Relaxed structures: Fm-3m Al(111) on R-3m RbSmO2(10-14)

17 cells of Al(111) on 4 of RbSmO2(10-14), with [2-31] along [1-210]; the film is strained by −0.8% and −4.8% in the plane and +2.3% along its normal. The learned potential PET-MAD placed the film on the substrate, for up to three pairs of terminations. DFT then relaxed up to 6 Å on each side of the interface, with the rest of the substrate held and the rest of the film rigid, and the same atoms of each slab alone.

The interface (Al102O56Rb28Sm28), relaxed in r2SCAN+rVV10:
214
Lattice="7.1441 0 0 0 15.4023 0 0 0 44.8" pbc="T T F"
Rb 0.009 5.52 6.972
Rb 3.581 5.52 6.972
Rb 0.009 13.221 6.972
Rb 3.581 13.221 6.972
O 1.783 0.279 7.224
O 5.355 0.279 7.224
O 1.783 7.98 7.224
O 5.355 7.98 7.224
Sm 3.569 1.642 7.464
Sm 7.141 1.642 7.464
Sm 3.569 9.343 7.464
Sm 7.141 9.343 7.464
O 1.786 3.217 7.569
O 5.358 3.217 7.569
O 1.786 10.918 7.569
O 5.358 10.918 7.569
O 0 1.851 9.62
O 3.572 1.851 9.62
O 0 9.552 9.62
O 3.572 9.552 9.62
Sm 1.784 3.369 9.828
Sm 5.356 3.369 9.828
Rb 1.79 7.115 9.842
Rb 5.362 7.115 9.842
Sm 1.784 11.07 9.828
Sm 5.356 11.07 9.828
Rb 1.79 14.816 9.842
Rb 5.362 14.816 9.842
O -0.001 4.831 10.112
O 3.571 4.831 10.112
O -0.001 12.532 10.112
O 3.571 12.532 10.112
O 1.786 3.377 12.143
O 5.358 3.377 12.143
O 1.786 11.078 12.143
O 5.358 11.078 12.143
Rb 0 1.074 12.383
Rb 3.572 1.074 12.383
Sm 0 4.925 12.383
Sm 3.572 4.925 12.383
Rb 0 8.775 12.383
Rb 3.572 8.775 12.383
Sm 0 12.626 12.383
Sm 3.572 12.626 12.383
O 1.786 6.472 12.622
O 5.358 6.472 12.622
O 1.786 14.173 12.622
O 5.358 14.173 12.622
O 0 5.034 14.755
O 3.572 5.034 14.755
O 0 12.735 14.755
O 3.572 12.735 14.755
Rb 1.786 2.731 14.995
Rb 5.358 2.731 14.995
Sm 1.786 6.581 14.995
Sm 5.358 6.581 14.995
Rb 1.786 10.432 14.995
Rb 5.358 10.432 14.995
Sm 1.786 14.283 14.995
Sm 5.358 14.283 14.995
O 0 0.428 15.234
O 3.572 0.428 15.234
O 0 8.129 15.234
O 3.572 8.129 15.234
O 1.786 6.69 17.368
O 5.358 6.69 17.368
O 1.786 14.392 17.368
O 5.358 14.392 17.368
Sm 0 0.537 17.607
Sm 3.572 0.537 17.607
Rb 0 4.387 17.607
Rb 3.572 4.387 17.607
Sm 0 8.238 17.607
Sm 3.572 8.238 17.607
Rb 0 12.089 17.607
Rb 3.572 12.089 17.607
O 1.786 2.085 17.847
O 5.358 2.085 17.847
O 1.786 9.786 17.847
O 5.358 9.786 17.847
O 0.002 0.627 19.983
O 3.542 0.625 19.984
O 0.012 8.365 19.962
O 3.591 8.358 19.952
Sm 1.764 2.18 20.217
Sm 5.339 2.177 20.25
Rb 1.765 6.011 20.178
Sm 1.814 9.862 20.189
Sm 5.37 9.86 20.195
Rb 5.355 6.066 20.334
Rb 1.798 13.78 20.341
Rb 5.371 13.777 20.355
O 3.564 3.739 20.507
O 7.099 3.733 20.527
O 0.027 11.434 20.543
O 3.6 11.459 20.604
O 1.745 2.293 22.531
O 5.317 2.334 22.516
O 1.855 9.914 22.477
O 5.381 9.897 22.496
O 1.726 5.269 22.731
Sm 3.464 3.802 22.816
Sm 0.042 11.262 22.812
Sm 0.017 3.808 22.863
Rb 3.463 7.666 22.911
Sm 3.629 11.318 22.898
Rb 0.035 0.146 23.004
Rb 0.062 7.642 23.013
Rb 3.577 0.076 23.126
O 5.508 12.945 23.271
O 5.247 5.415 23.351
O 1.81 12.737 23.463
Al 5.823 13.11 25.047
Al 5.098 5.674 25.13
Al 1.587 12.579 25.257
Al 1.989 9.583 26.122
Al 0.789 2.283 26.196
Al 5.417 3.135 26.233
Al 2.918 4.112 26.25
Al 4.603 8.59 26.226
Al 6.663 10.634 26.161
Al 5.786 0.37 26.274
Al 3.289 1.383 26.345
Al 0.333 4.994 26.286
Al 2.564 6.811 26.256
Al 4.023 11.345 26.286
Al 1.188 14.985 26.331
Al 7.085 7.681 26.35
Al 3.703 14.045 26.405
Al 6.967 3.494 28.532
Al 4.454 4.414 28.527
Al 4.047 7.12 28.541
Al 6.114 8.943 28.547
Al 3.581 9.836 28.53
Al 1.071 10.762 28.476
Al 5.698 11.659 28.528
Al 0.656 13.431 28.532
Al 0.225 0.777 28.561
Al 4.865 1.685 28.584
Al 2.336 2.598 28.577
Al 1.939 5.321 28.559
Al 6.549 6.2 28.6
Al 1.509 8.041 28.572
Al 3.162 12.535 28.599
Al 5.298 14.355 28.583
Al 2.744 15.272 28.623
Al 4.314 0.158 30.88
Al 1.792 1.064 30.88
Al 6.415 1.97 30.88
Al 3.893 2.876 30.88
Al 1.372 3.782 30.88
Al 5.995 4.688 30.88
Al 3.473 5.594 30.88
Al 0.952 6.5 30.88
Al 5.574 7.407 30.88
Al 3.053 8.312 30.88
Al 0.532 9.219 30.88
Al 5.154 10.124 30.88
Al 2.633 11.03 30.88
Al 0.111 11.937 30.88
Al 4.734 12.843 30.88
Al 2.212 13.749 30.88
Al 6.835 14.655 30.88
Al 5.855 0.46 33.23
Al 3.333 1.366 33.23
Al 0.812 2.272 33.23
Al 5.434 3.178 33.23
Al 2.913 4.084 33.23
Al 0.391 4.99 33.23
Al 5.014 5.896 33.23
Al 2.493 6.803 33.23
Al 7.115 7.708 33.23
Al 4.594 8.614 33.23
Al 2.072 9.521 33.23
Al 6.695 10.426 33.23
Al 4.174 11.333 33.23
Al 1.652 12.239 33.23
Al 6.275 13.145 33.23
Al 3.753 14.051 33.23
Al 1.232 14.957 33.23
Al 0.259 0.78 35.583
Al 4.882 1.686 35.583
Al 2.361 2.592 35.583
Al 6.983 3.498 35.583
Al 4.462 4.404 35.583
Al 1.94 5.31 35.583
Al 6.563 6.216 35.583
Al 4.042 7.122 35.583
Al 1.52 8.028 35.583
Al 6.143 8.934 35.583
Al 3.621 9.84 35.583
Al 1.1 10.746 35.583
Al 5.723 11.652 35.583
Al 3.201 12.558 35.583
Al 0.68 13.464 35.583
Al 5.302 14.37 35.583
Al 2.781 15.276 35.583
Al 4.326 0.185 37.954
Al 1.804 1.091 37.954
Al 6.427 1.997 37.954
Al 3.906 2.903 37.954
Al 1.384 3.809 37.954
Al 6.007 4.715 37.954
Al 3.485 5.621 37.954
Al 0.964 6.527 37.954
Al 5.587 7.434 37.954
Al 3.065 8.339 37.954
Al 0.544 9.245 37.954
Al 5.166 10.152 37.954
Al 2.645 11.057 37.954
Al 0.123 11.964 37.954
Al 4.746 12.87 37.954
Al 2.225 13.776 37.954
Al 6.847 14.682 37.954

The strained slab of Fm-3m Al(111) alone (Al102), relaxed in r2SCAN+rVV10:
102
Lattice="7.1441 0 0 0 15.4023 0 0 0 25.6" pbc="T T F"
Al 5.84 0.43 7.005
Al 3.318 1.336 7.006
Al 0.797 2.242 7.005
Al 5.42 3.148 7.006
Al 2.898 4.054 7.006
Al 0.377 4.96 7.006
Al 4.999 5.866 7.006
Al 2.478 6.772 7.006
Al 7.1 7.678 7.005
Al 4.579 8.584 7.006
Al 2.058 9.49 7.006
Al 6.68 10.396 7.005
Al 4.159 11.302 7.006
Al 1.637 12.208 7.005
Al 6.26 13.114 7.005
Al 3.739 14.02 7.006
Al 1.217 14.926 7.005
Al 0.246 0.732 9.316
Al 4.869 1.638 9.316
Al 2.347 2.544 9.316
Al 6.97 3.45 9.316
Al 4.449 4.356 9.316
Al 1.927 5.262 9.316
Al 6.55 6.168 9.316
Al 4.028 7.074 9.316
Al 1.507 7.981 9.316
Al 6.129 8.886 9.316
Al 3.608 9.793 9.316
Al 1.087 10.698 9.316
Al 5.709 11.605 9.316
Al 3.188 12.511 9.316
Al 0.666 13.417 9.316
Al 5.289 14.323 9.316
Al 2.767 15.229 9.316
Al 4.303 0.129 11.62
Al 1.781 1.035 11.62
Al 6.404 1.941 11.62
Al 3.882 2.847 11.62
Al 1.361 3.753 11.62
Al 5.984 4.659 11.62
Al 3.462 5.565 11.62
Al 0.941 6.471 11.62
Al 5.563 7.377 11.62
Al 3.042 8.283 11.62
Al 0.521 9.189 11.62
Al 5.143 10.095 11.62
Al 2.622 11.001 11.62
Al 0.1 11.907 11.62
Al 4.723 12.813 11.62
Al 2.201 13.719 11.62
Al 6.824 14.625 11.62
Al 5.844 0.431 13.97
Al 3.322 1.337 13.97
Al 0.801 2.243 13.97
Al 5.423 3.149 13.97
Al 2.902 4.055 13.97
Al 0.381 4.961 13.97
Al 5.003 5.867 13.97
Al 2.482 6.773 13.97
Al 7.104 7.679 13.97
Al 4.583 8.585 13.97
Al 2.061 9.491 13.97
Al 6.684 10.397 13.97
Al 4.163 11.303 13.97
Al 1.641 12.209 13.97
Al 6.264 13.115 13.97
Al 3.742 14.021 13.97
Al 1.221 14.927 13.97
Al 0.248 0.751 16.323
Al 4.871 1.657 16.323
Al 2.35 2.563 16.323
Al 6.972 3.469 16.323
Al 4.451 4.375 16.323
Al 1.929 5.281 16.323
Al 6.552 6.187 16.323
Al 4.03 7.093 16.323
Al 1.509 7.999 16.323
Al 6.132 8.905 16.323
Al 3.61 9.811 16.323
Al 1.089 10.717 16.323
Al 5.712 11.623 16.323
Al 3.19 12.529 16.323
Al 0.669 13.435 16.323
Al 5.291 14.341 16.323
Al 2.77 15.247 16.323
Al 4.315 0.156 18.694
Al 1.793 1.062 18.694
Al 6.416 1.968 18.694
Al 3.895 2.874 18.694
Al 1.373 3.78 18.694
Al 5.996 4.686 18.694
Al 3.474 5.592 18.694
Al 0.953 6.498 18.694
Al 5.576 7.404 18.694
Al 3.054 8.31 18.694
Al 0.533 9.216 18.694
Al 5.155 10.122 18.694
Al 2.634 11.028 18.694
Al 0.112 11.934 18.694
Al 4.735 12.84 18.694
Al 2.214 13.746 18.694
Al 6.836 14.652 18.694
